Relaxed structures: Pbcn Mo2C(010) on P42/n Ag4SiO4(110)

2 cells of Mo2C(010) on 1 of Ag4SiO4(110), with [100] along [001]; the film is strained by +0.4% and −0.9% in the plane and +0.4% along its normal. The learned potential PET-MAD placed the film on the substrate, for up to three pairs of terminations. DFT then relaxed up to 6 Å on each side of the interface, with the rest of the substrate held and the rest of the film rigid, and the same atoms of each slab alone.

The strained slab of Pbcn Mo2C(010) alone (16 C and 32 Mo atoms), relaxed in r2SCAN+rVV10:
48
Lattice="4.6761 0 0 0 10.4597 0 0 0 24" pbc="T T F"
C 1.966 2.532 6.628
C 1.966 7.761 6.628
Mo 2.881 0.78 6.798
Mo 1.053 4.284 6.798
Mo 2.881 6.01 6.798
Mo 1.053 9.514 6.798
C 4.305 5.146 8.112
C 4.305 10.376 8.112
Mo 0.858 1.61 8.287
Mo 3.076 3.453 8.287
Mo 0.858 6.84 8.287
Mo 3.076 8.683 8.287
Mo 3.102 0.82 9.686
C 4.305 2.532 9.725
Mo 0.832 4.244 9.685
Mo 3.102 6.049 9.686
C 4.305 7.762 9.725
Mo 0.832 9.473 9.685
Mo 0.776 1.64 11.254
Mo 3.157 3.424 11.254
C 1.967 5.147 11.252
Mo 0.776 6.87 11.254
Mo 3.157 8.653 11.255
C 1.967 10.377 11.252
Mo 3.161 0.815 12.74
C 1.967 2.532 12.743
Mo 0.773 4.249 12.739
Mo 3.161 6.045 12.74
C 1.967 7.762 12.743
Mo 0.773 9.479 12.739
Mo 0.814 1.635 14.285
Mo 3.116 3.428 14.287
C 4.304 5.146 14.262
Mo 0.814 6.864 14.285
Mo 3.116 8.658 14.287
C 4.304 10.376 14.262
Mo 0.83 4.246 15.745
Mo 0.83 9.476 15.745
Mo 3.107 0.81 15.752
C 4.304 2.53 15.809
Mo 3.107 6.04 15.752
C 4.304 7.76 15.809
Mo 0.995 1.637 17.128
Mo 2.93 3.42 17.127
Mo 0.995 6.867 17.128
Mo 2.93 8.65 17.127
C 1.964 5.144 17.356
C 1.964 10.374 17.356

The interface (40 Ag, 16 C, 32 Mo, 40 O and 10 Si atoms), relaxed in r2SCAN+rVV10:
138
Lattice="4.6761 0 0 0 10.4597 0 0 0 50.4" pbc="T T F"
Ag 0.223 3.985 6.943
Ag 2.113 9.217 6.956
O 0.814 0.499 7.386
O 1.519 5.728 7.387
Ag 2.043 2.108 7.783
Ag 0.295 7.337 7.791
O 3.142 3.825 8.196
O 3.869 9.053 8.205
Si 2.308 5.139 8.691
Si 0.028 10.371 8.692
O 3.748 1.11 9.257
O 3.263 6.339 9.258
Ag 0.154 2.885 9.905
O 1.359 4.657 9.948
Ag 2.18 8.113 9.911
O 0.978 9.89 9.948
Ag 2.569 1.056 11.002
Ag 4.448 6.287 11.001
Ag 2.533 4.095 11.679
Ag 4.481 9.325 11.679
O 1.411 0.54 12.713
O 0.927 5.77 12.713
Ag 0.195 2.27 12.815
Ag 2.143 7.5 12.815
O 3.75 3.993 13.41
O 3.265 9.223 13.41
Si 2.338 0 13.949
Si 0 5.23 13.949
O 3.265 1.236 14.489
O 3.75 6.466 14.489
Ag 2.143 2.96 15.084
Ag 0.195 8.19 15.084
O 0.927 4.69 15.186
O 1.411 9.92 15.186
Ag 4.481 1.135 16.22
Ag 2.533 6.364 16.22
Ag 4.481 4.095 16.909
Ag 2.533 9.325 16.909
O 0.927 0.54 17.943
O 1.411 5.77 17.943
Ag 2.143 2.27 18.044
Ag 0.195 7.5 18.044
O 3.265 3.993 18.64
O 3.75 9.223 18.64
Si 0 0 19.179
Si 2.338 5.23 19.179
O 3.75 1.236 19.719
O 3.265 6.466 19.719
Ag 0.195 2.96 20.314
Ag 2.143 8.19 20.314
O 1.411 4.69 20.416
O 0.927 9.92 20.416
Ag 2.533 1.135 21.449
Ag 4.481 6.364 21.449
Ag 2.533 4.095 22.139
Ag 4.481 9.325 22.139
O 1.411 0.54 23.173
O 0.927 5.77 23.173
Ag 0.195 2.27 23.274
Ag 2.143 7.5 23.274
O 3.75 3.993 23.869
O 3.265 9.223 23.869
Si 2.338 0 24.409
Si 0 5.23 24.409
O 3.265 1.236 24.949
O 3.75 6.466 24.949
Ag 2.143 2.96 25.544
Ag 0.195 8.19 25.544
O 0.927 4.69 25.645
O 1.411 9.92 25.645
Ag 2.238 6.452 26.581
Ag 4.35 0.971 26.738
Ag 4.452 4.146 27.339
Ag 2.488 9.171 27.432
Ag 4.522 7.027 28.052
Ag 2.043 2.081 28.431
O 0.669 0.481 28.546
O 1.775 6.008 28.855
O 3.254 3.748 29.026
O 3.796 8.881 29.196
Si 2.475 4.95 29.846
Si 0.002 10.114 29.782
O 3.739 0.565 30.775
Ag 0.938 6.947 30.776
O 1.183 9.59 30.8
O 1.439 4.229 30.884
O 3.526 5.698 30.853
Ag 3.947 3.072 31.119
Ag 1.666 1.46 31.28
Ag 3.237 8.3 31.337
C 0.202 7.479 32.803
C 0.236 2.232 32.875
Mo 1.39 3.884 32.933
Mo 3.652 5.869 32.942
Mo 1.23 9.172 32.9
Mo 3.721 0.609 32.961
Mo 3.538 8.385 34.219
Mo 1.461 1.341 34.32
Mo 3.588 3.17 34.255
C 0.176 4.874 34.27
Mo 1.44 6.577 34.257
C 0.148 10.096 34.356
C 2.516 7.496 35.839
Mo 3.748 0.547 35.924
C 2.531 2.285 35.86
Mo 1.291 4.016 35.887
Mo 3.742 5.758 35.886
Mo 1.286 9.225 35.9
Mo 1.314 1.379 37.331
Mo 3.718 3.16 37.337
C 2.52 4.888 37.341
Mo 1.316 6.61 37.328
Mo 3.714 8.38 37.335
C 2.517 10.108 37.345
Mo 3.661 0.546 38.891
C 0.18 2.268 38.884
Mo 1.377 3.99 38.891
Mo 3.661 5.776 38.891
C 0.18 7.498 38.884
Mo 1.377 9.22 38.891
Mo 1.38 1.393 40.358
Mo 3.656 3.14 40.358
C 0.18 4.881 40.351
Mo 1.38 6.623 40.358
Mo 3.656 8.37 40.358
C 0.18 10.111 40.351
Mo 3.769 0.55 41.936
Mo 1.264 3.982 41.938
Mo 3.769 5.78 41.936
Mo 1.264 9.212 41.938
C 2.516 2.265 41.961
C 2.516 7.495 41.961
Mo 1.276 1.201 43.16
Mo 3.756 3.326 43.162
Mo 1.276 6.431 43.16
Mo 3.756 8.556 43.162
C 2.522 4.882 43.494
C 2.522 10.112 43.494

The strained slab of Pbcn Mo2C(010) alone (16 C and 32 Mo atoms), relaxed in r2SCAN+rVV10:
48
Lattice="4.6761 0 0 0 10.4597 0 0 0 24" pbc="T T F"
C 0.159 2.274 6.651
C 0.159 7.504 6.651
Mo 3.581 0.712 6.955
Mo 1.413 3.836 6.955
Mo 3.581 5.942 6.955
Mo 1.413 9.066 6.955
C 0.159 4.889 8.142
C 0.159 10.119 8.142
Mo 1.412 1.377 8.157
Mo 3.582 3.171 8.157
Mo 1.412 6.606 8.157
Mo 3.582 8.401 8.158
C 2.497 2.274 9.729
C 2.497 7.504 9.729
Mo 3.732 0.523 9.771
Mo 1.261 4.026 9.772
Mo 3.732 5.753 9.771
Mo 1.261 9.256 9.772
Mo 1.305 1.395 11.23
Mo 3.688 3.155 11.23
C 2.497 4.89 11.221
Mo 1.306 6.625 11.23
Mo 3.688 8.384 11.23
C 2.497 10.12 11.221
Mo 3.639 0.552 12.777
C 0.158 2.275 12.77
Mo 1.356 3.996 12.777
Mo 3.639 5.782 12.777
C 0.158 7.505 12.77
Mo 1.356 9.226 12.777
Mo 1.358 1.399 14.244
Mo 3.634 3.146 14.243
C 0.159 4.888 14.237
Mo 1.358 6.629 14.244
Mo 3.634 8.376 14.243
C 0.159 10.118 14.237
Mo 3.747 0.556 15.822
C 2.495 2.271 15.847
Mo 1.242 3.989 15.824
Mo 3.747 5.786 15.822
C 2.495 7.501 15.847
Mo 1.242 9.219 15.824
Mo 1.254 1.208 17.046
Mo 3.734 3.333 17.048
Mo 1.254 6.437 17.046
Mo 3.734 8.563 17.048
C 2.5 4.888 17.38
C 2.5 10.118 17.38
